Relaxed crystal structures

Co4Ga3Sn (Im-3m), relaxed in r2SCAN+rVV10:
{"group": "Im-3m", "cell": {"a": 5.836}, "sites": [["Sn", "2a", 0, 0, 0], ["Ga", "6b", 0, 0.5, 0.5], ["Co", "8c", 0.25, 0.25, 0.25]]}

Ni3GaSb (P-6m2), relaxed in r2SCAN+rVV10:
{"group": "P-6m2", "cell": {"a": 3.96, "c": 5.046}, "sites": [["Ni", "2g", 0, 0, 0.248], ["Ni", "1e", "2/3", "1/3", 0], ["Ga", "1c", "1/3", "2/3", 0], ["Sb", "1f", "2/3", "1/3", 0.5]]}

CoGa7Sb8 (F-43m), relaxed in r2SCAN+rVV10:
{"group": "F-43m", "cell": {"a": 12.135}, "sites": [["Co", "4a", 0, 0, 0], ["Ga", "4b", 0.5, 0.5, 0.5], ["Ga", "24g", 0.0017, 0.25, 0.25], ["Sb", "16e", 0.121, 0.121, 0.121], ["Sb", "16e", 0.6253, 0.6253, 0.6253]]}

Co2GaSb (P21), relaxed in r2SCAN+rVV10:
{"group": "P2_1", "cell": {"a": 4.801, "b": 4.815, "c": 4.779, "beta": 90.28}, "sites": [["Co", "2a", 0.1389, 0.138, 0.8885], ["Co", "2a", 0.3489, 0.8617, 0.3928], ["Ga", "2a", 0.846, 0.8367, 0.5815], ["Sb", "2a", 0.6675, 0.1545, 0.1016]]}

Ni4Ga3Sb (Im-3m), relaxed in r2SCAN+rVV10:
{"group": "Im-3m", "cell": {"a": 5.903}, "sites": [["Sb", "2a", 0, 0, 0], ["Ga", "6b", 0, 0.5, 0.5], ["Ni", "8c", 0.25, 0.25, 0.25]]}

Ni2GaSn (Pmn21), relaxed in r2SCAN+rVV10:
{"group": "Pmn2_1", "cell": {"a": 3.954, "b": 5.561, "c": 5.137}, "sites": [["Ni", "2a", 0, 0.8025, 0.19], ["Ni", "2a", 0, 0.2555, 0.377], ["Ga", "2a", 0, 0.9207, 0.6729], ["Sn", "2a", 0, 0.4186, 0.9043]]}

Ni2GaSb (Pmn21), relaxed in r2SCAN+rVV10:
{"group": "Pmn2_1", "cell": {"a": 3.661, "b": 5.45, "c": 5.961}, "sites": [["Ni", "2a", 0, 0.771, 0.19], ["Ni", "2a", 0, 0.2475, 0.3074], ["Ga", "2a", 0, 0.9494, 0.5993], ["Sb", "2a", 0, 0.4354, 0.9117]]}

Ni4Ga3Sb (R3), relaxed in r2SCAN+rVV10:
{"group": "R3", "cell": {"a": 6.767, "c": 7.963}, "sites": [["Ni", "3a", 0, 0, 0.143], ["Ni", "9b", 0.0602, 0.6501, 0.2775], ["Sb", "3a", 0, 0, 0.8321], ["Ga", "9b", 0.2615, 0.0391, 0.3836]]}

Ni2GaSn (P21), relaxed in r2SCAN+rVV10:
{"group": "P2_1", "cell": {"a": 4.772, "b": 4.863, "c": 4.801, "beta": 90.68}, "sites": [["Ni", "2a", 0.1426, 0.138, 0.8724], ["Ni", "2a", 0.3439, 0.856, 0.4001], ["Ga", "2a", 0.8424, 0.836, 0.5896], ["Sn", "2a", 0.6646, 0.1467, 0.0973]]}

Ni3SnSb (P-6m2), relaxed in r2SCAN:
{"group": "P-6m2", "cell": {"a": 4.164, "c": 5.092}, "sites": [["Ni", "2g", 0, 0, 0.2523], ["Ni", "1e", "2/3", "1/3", 0], ["Sn", "1c", "1/3", "2/3", 0], ["Sb", "1f", "2/3", "1/3", 0.5]]}

Ni2SnSb (P-6m2), relaxed in r2SCAN+rVV10:
{"group": "P-6m2", "cell": {"a": 3.924, "c": 5.035}, "sites": [["Ni", "2g", 0, 0, 0.2527], ["Sn", "1c", "1/3", "2/3", 0], ["Sb", "1f", "2/3", "1/3", 0.5]]}

Co2SnSb (P-6m2), relaxed in r2SCAN:
{"group": "P-6m2", "cell": {"a": 4.046, "c": 4.861}, "sites": [["Co", "2g", 0, 0, 0.2492], ["Sn", "1c", "1/3", "2/3", 0], ["Sb", "1f", "2/3", "1/3", 0.5]]}

Ni4GaSb3 (Pmm2), relaxed in r2SCAN:
{"group": "Pmm2", "cell": {"a": 3.887, "b": 5.01, "c": 6.692}, "sites": [["Ni", "2g", 0, 0.2506, 0.012], ["Ni", "2h", 0.5, 0.2439, 0.5061], ["Ga", "1a", 0, 0, 0.3424], ["Sb", "1c", 0.5, 0, 0.8445], ["Sb", "1b", 0, 0.5, 0.6673], ["Sb", "1d", 0.5, 0.5, 0.1815]]}

Ni4Sn3Sb (Pmm2), relaxed in r2SCAN+rVV10:
{"group": "Pmm2", "cell": {"a": 3.931, "b": 5.026, "c": 6.797}, "sites": [["Ni", "2g", 0, 0.2476, 0.002], ["Ni", "2h", 0.5, 0.2495, 0.4956], ["Sb", "1a", 0, 0, 0.3333], ["Sn", "1c", 0.5, 0, 0.8312], ["Sn", "1b", 0, 0.5, 0.6684], ["Sn", "1d", 0.5, 0.5, 0.1619]]}

Ni2SnSb (Pmma), relaxed in r2SCAN+rVV10:
{"group": "Pmma", "cell": {"a": 5.035, "b": 3.925, "c": 6.797}, "sites": [["Ni", "2a", 0, 0, 0], ["Ni", "2d", 0, 0.5, 0.5], ["Sb", "2e", 0.25, 0, 0.3306], ["Sn", "2f", 0.25, 0.5, 0.8354]]}

Ni2SnSb (Pmmn), relaxed in r2SCAN+rVV10:
{"group": "Pmmn", "origin": 2, "cell": {"a": 3.934, "b": 5.025, "c": 6.797}, "sites": [["Ni", "4e", 0.25, 0.5014, 0.2433], ["Sn", "2a", 0.25, 0.25, 0.5797], ["Sb", "2b", 0.25, 0.75, 0.9119]]}
